Relaxed structures: KVH3

In KVH3, every V atom was replaced by Ti or Nb. Each began in the structure of KVH3, and the atoms and the lattice relaxed within its symmetry.

KTiH3 (Pm-3m), held on the lattice of KVH3, spin-polarized, relaxed in PBE (Quantum ESPRESSO):
{"group": "Pm-3m", "cell": {"a": 3.887}, "sites": [["H", "3c", 0, 0.5, 0.5], ["K", "1a", 0, 0, 0], ["Ti", "1b", 0.5, 0.5, 0.5]]}
